Relaxed structures: Cmce LaOS(110) on R-3m LiRhO2(10-14)

2 cells of LaOS(110) on 5 of LiRhO2(10-14), with [001] along [20-2-1]; the film is strained by +4.9% and −1.6% in the plane and −1.6% along its normal. The learned potential PET-MAD placed the film on the substrate, for up to three pairs of terminations. DFT then relaxed up to 6 Å on each side of the interface, with the rest of the substrate held and the rest of the film rigid, and the same atoms of each slab alone.

The interface (28 La, 45 Li, 118 O, 45 Rh and 28 S atoms), relaxed in r2SCAN+rVV10:
264
Lattice="0 5.8283 0 -15.1716 0 0 0 0 50.4" pbc="T T F"
O -13.658 0.586 7.145
O -10.624 0.586 7.145
O -7.59 0.586 7.145
O -4.555 0.586 7.145
O -1.521 0.586 7.145
Rh -12.142 1.934 7.1
Rh -9.107 1.934 7.1
Rh -6.073 1.934 7.1
Rh -3.039 1.934 7.1
Rh -0.005 1.934 7.1
Li -12.141 4.983 7.145
Li -9.107 4.983 7.145
Li -6.072 4.983 7.145
Li -3.038 4.983 7.145
Li -0.004 4.983 7.145
O -13.659 3.357 7.161
O -10.624 3.357 7.161
O -7.59 3.357 7.161
O -4.556 3.357 7.161
O -1.521 3.357 7.161
Li -13.666 0.556 9.143
Li -10.632 0.556 9.143
Li -7.598 0.556 9.143
Li -4.563 0.556 9.143
Li -1.529 0.556 9.143
O -12.137 2.118 9.077
O -9.103 2.118 9.077
O -6.069 2.118 9.077
O -3.035 2.118 9.077
O 0 2.118 9.077
Rh -13.655 3.495 9.201
Rh -10.621 3.495 9.201
Rh -7.587 3.495 9.201
Rh -4.552 3.495 9.201
Rh -1.518 3.495 9.201
O -12.137 4.878 9.264
O -9.103 4.878 9.264
O -6.069 4.878 9.264
O -3.034 4.878 9.264
O 0 4.878 9.264
O -13.653 0.66 11.335
O -10.619 0.66 11.335
O -7.584 0.66 11.335
O -4.55 0.66 11.335
O -1.516 0.66 11.335
O -13.653 3.695 11.288
O -10.619 3.695 11.288
O -7.584 3.695 11.288
O -4.55 3.695 11.288
O -1.516 3.695 11.288
Rh -12.137 5.09 11.302
Rh -9.103 5.09 11.302
Rh -6.068 5.09 11.302
Rh -3.034 5.09 11.302
Rh 0 5.09 11.302
Li -12.151 2.197 11.367
Li -9.116 2.197 11.367
Li -6.082 2.197 11.367
Li -3.048 2.197 11.367
Li -0.013 2.197 11.367
O -12.137 5.278 13.345
O -9.103 5.278 13.345
O -6.069 5.278 13.345
O -3.034 5.278 13.345
O 0 5.278 13.345
Rh -13.654 0.844 13.393
Rh -10.62 0.844 13.393
Rh -7.586 0.844 13.393
Rh -4.551 0.844 13.393
Rh -1.517 0.844 13.393
O -12.137 2.237 13.44
O -9.103 2.237 13.44
O -6.069 2.237 13.44
O -3.034 2.237 13.44
O 0 2.237 13.44
Li -13.654 3.758 13.393
Li -10.62 3.758 13.393
Li -7.586 3.758 13.393
Li -4.551 3.758 13.393
Li -1.517 3.758 13.393
O -13.654 1.03 15.445
O -10.62 1.03 15.445
O -7.586 1.03 15.445
O -4.551 1.03 15.445
O -1.517 1.03 15.445
Rh -12.137 2.424 15.492
Rh -9.103 2.424 15.492
Rh -6.069 2.424 15.492
Rh -3.034 2.424 15.492
Rh 0 2.424 15.492
O -13.654 3.817 15.54
O -10.62 3.817 15.54
O -7.586 3.817 15.54
O -4.551 3.817 15.54
O -1.517 3.817 15.54
Li -12.137 5.338 15.492
Li -9.103 5.338 15.492
Li -6.069 5.338 15.492
Li -3.034 5.338 15.492
Li 0 5.338 15.492
O -12.137 2.61 17.545
O -9.103 2.61 17.545
O -6.069 2.61 17.545
O -3.034 2.61 17.545
O 0 2.61 17.545
Li -13.654 1.089 17.592
Li -10.62 1.089 17.592
Li -7.586 1.089 17.592
Li -4.551 1.089 17.592
Li -1.517 1.089 17.592
Rh -13.654 4.003 17.592
Rh -10.62 4.003 17.592
Rh -7.586 4.003 17.592
Rh -4.551 4.003 17.592
Rh -1.517 4.003 17.592
O -12.137 5.397 17.64
O -9.103 5.397 17.64
O -6.069 5.397 17.64
O -3.034 5.397 17.64
O 0 5.397 17.64
O -4.557 1.163 19.628
Li -15.148 2.6 19.603
Li -9.144 2.613 19.633
Li -6.122 2.657 19.642
O -13.657 4.174 19.65
O -7.595 4.192 19.644
O -4.549 4.216 19.63
O -1.513 4.193 19.645
O -7.61 1.158 19.744
Li -2.984 2.662 19.657
O -10.62 4.178 19.65
Rh -15.163 5.574 19.711
Rh -12.139 5.575 19.715
Rh -9.111 5.578 19.708
Rh -6.079 5.598 19.664
Rh -3.027 5.603 19.65
O -13.652 1.144 19.793
O -10.626 1.146 19.808
O -1.486 1.163 19.758
Li -12.132 2.654 19.761
O -3.064 5.813 21.632
Rh -4.561 1.374 21.683
Li -4.619 4.185 21.69
O -6.054 5.818 21.679
Rh -7.587 1.336 21.824
Rh -1.516 1.303 21.847
O -2.969 2.72 21.845
O -6.129 2.753 21.837
Li -7.611 4.151 21.809
Li -1.487 4.171 21.809
O -12.155 5.745 21.752
O -9.078 5.737 21.756
O -0.005 5.726 21.766
Rh -13.672 1.31 21.878
Rh -10.615 1.292 21.899
O -12.137 2.68 21.928
Li -13.683 4.139 21.887
Li -10.609 4.167 21.879
O -9.117 2.676 22.06
O -0.011 2.67 22.092
Li -3.277 5.688 23.405
Li -8.658 5.723 23.635
O -4.57 1.371 23.669
O -4.542 4.296 23.691
Li -12.343 5.611 23.687
Li -6.021 5.638 23.682
O -1.657 4.226 23.843
Li -15.064 5.684 23.772
O -13.719 1.429 23.928
O -7.484 1.444 23.878
O -1.648 1.378 23.912
Rh -5.972 2.845 23.939
Rh -3.163 2.814 23.912
O -10.609 4.157 23.867
O -10.589 1.4 23.959
Rh -12.168 2.781 24.04
O -13.717 4.199 23.998
O -7.486 4.24 23.957
Rh -8.999 2.842 24.1
Rh -0.115 2.864 24.107
S -4.611 2.867 25.865
La -2.288 5.008 25.945
La -10.174 4.851 26.021
S -12.429 2.806 26.247
O -8.653 3.183 26.312
O -0.638 3.447 26.417
O -0.679 0.436 26.749
O -8.425 0.217 26.796
S -4.441 1.143 27.011
S -11.801 1.126 27.265
La -6.699 4.764 27.257
La -14.132 4.92 27.374
La -8.781 1.878 28.313
La -1.079 2.027 28.318
S -3.611 4.176 28.517
S -11.184 4.194 28.679
O -7.041 3.362 29.079
O -6.951 0.442 29.218
O -14.57 3.442 29.165
O -14.553 0.539 29.275
S -2.843 5.633 29.83
La -5.269 1.912 29.999
S -10.386 5.629 29.98
La -12.814 1.938 30.063
La -15.023 4.849 31.039
La -7.437 4.849 31.039
S -9.797 2.71 31.21
S -2.211 2.71 31.21
O -13.285 3.42 31.843
O -5.699 3.42 31.843
O -13.254 0.495 31.891
O -5.668 0.495 31.891
S -9.159 1.196 32.519
S -1.573 1.196 32.519
La -11.516 4.891 32.693
La -3.931 4.891 32.693
La -13.746 1.96 33.698
La -6.16 1.96 33.698
S -8.586 4.116 33.888
S -1 4.116 33.888
O -12.008 3.408 34.502
O -4.422 3.408 34.502
O -11.983 0.507 34.555
O -4.397 0.507 34.555
S -7.82 5.62 35.168
S -0.235 5.62 35.168
La -10.243 1.952 35.357
La -2.658 1.952 35.357
La -12.474 4.849 36.362
La -4.888 4.849 36.362
S -14.833 2.71 36.533
S -7.247 2.71 36.533
O -10.704 0.495 37.214
O -3.119 0.495 37.214
O -10.736 3.42 37.166
O -3.15 3.42 37.166
S -14.196 1.196 37.842
S -6.61 1.196 37.842
La -8.967 4.891 38.016
La -1.381 4.891 38.016
La -11.161 1.98 39.03
La -3.575 1.98 39.03
S -13.532 4.088 39.18
S -5.947 4.088 39.18
O -9.439 3.422 39.808
O -1.853 3.422 39.808
O -9.423 0.507 39.878
O -1.837 0.507 39.878
S -12.744 5.554 40.482
S -5.158 5.554 40.482
La -7.649 1.946 40.671
La -0.063 1.946 40.671
La -9.786 4.883 41.689
La -2.2 4.883 41.689
S -12.11 2.569 42.014
S -4.524 2.569 42.014
O -7.997 3.51 42.318
O -0.411 3.51 42.318
O -7.918 0.39 42.357
O -0.332 0.39 42.357
La -13.972 4.852 42.978
La -6.387 4.852 42.978
S -11.663 1.03 43.404
S -4.077 1.03 43.404

The strained slab of Cmce LaOS(110) alone (28 La, 28 O and 28 S atoms), relaxed in r2SCAN+rVV10:
84
Lattice="0 5.8283 0 -15.1716 0 0 0 0 32" pbc="T T F"
S -12.315 2.872 7.106
S -4.73 2.872 7.105
La -10.009 4.86 7.496
La -2.423 4.861 7.497
O -8.401 0.367 8.19
O -0.815 0.368 8.19
O -8.473 3.494 8.156
O -0.888 3.496 8.156
S -11.913 1.292 8.462
S -4.328 1.292 8.462
La -14.21 4.823 8.848
La -6.625 4.823 8.848
La -8.758 1.935 9.84
La -1.172 1.935 9.84
S -11.239 4.157 10.033
S -3.653 4.157 10.033
O -14.56 0.461 10.726
O -6.974 0.461 10.726
O -14.583 3.374 10.663
O -6.998 3.373 10.663
S -10.472 5.608 11.338
S -2.886 5.608 11.338
La -12.84 1.907 11.499
La -5.254 1.907 11.499
La -15.03 4.822 12.523
La -7.445 4.822 12.523
S -9.804 2.683 12.694
S -2.218 2.683 12.694
O -13.293 3.393 13.327
O -5.707 3.393 13.327
O -13.261 0.469 13.375
O -5.675 0.469 13.375
S -9.167 1.169 14.003
S -1.581 1.169 14.003
La -11.524 4.864 14.178
La -3.938 4.864 14.178
La -13.753 1.933 15.182
La -6.167 1.933 15.182
S -8.593 4.09 15.372
S -1.008 4.09 15.372
O -11.991 0.48 16.039
O -4.405 0.48 16.039
O -12.015 3.381 15.986
O -4.429 3.381 15.986
S -7.828 5.593 16.652
S -0.242 5.593 16.652
La -10.251 1.925 16.841
La -2.665 1.925 16.841
La -12.481 4.822 17.846
La -4.895 4.822 17.846
S -14.841 2.683 18.017
S -7.255 2.683 18.017
O -10.743 3.393 18.65
O -3.158 3.393 18.65
O -10.712 0.469 18.698
O -3.126 0.469 18.698
S -14.203 1.169 19.326
S -6.617 1.169 19.326
La -8.975 4.864 19.5
La -1.389 4.864 19.5
La -11.168 1.954 20.514
La -3.583 1.954 20.514
S -13.54 4.061 20.665
S -5.954 4.061 20.665
O -9.447 3.395 21.292
O -1.861 3.395 21.292
O -9.43 0.481 21.363
O -1.845 0.481 21.363
S -12.751 5.528 21.966
S -5.165 5.528 21.966
La -7.656 1.919 22.155
La -0.07 1.919 22.155
La -9.793 4.856 23.174
La -2.208 4.856 23.174
S -12.117 2.543 23.498
S -4.531 2.543 23.498
O -7.925 0.364 23.841
O -0.34 0.364 23.841
O -8.004 3.484 23.802
O -0.419 3.484 23.802
La -13.98 4.825 24.462
La -6.394 4.825 24.462
S -11.67 1.004 24.889
S -4.084 1.004 24.889
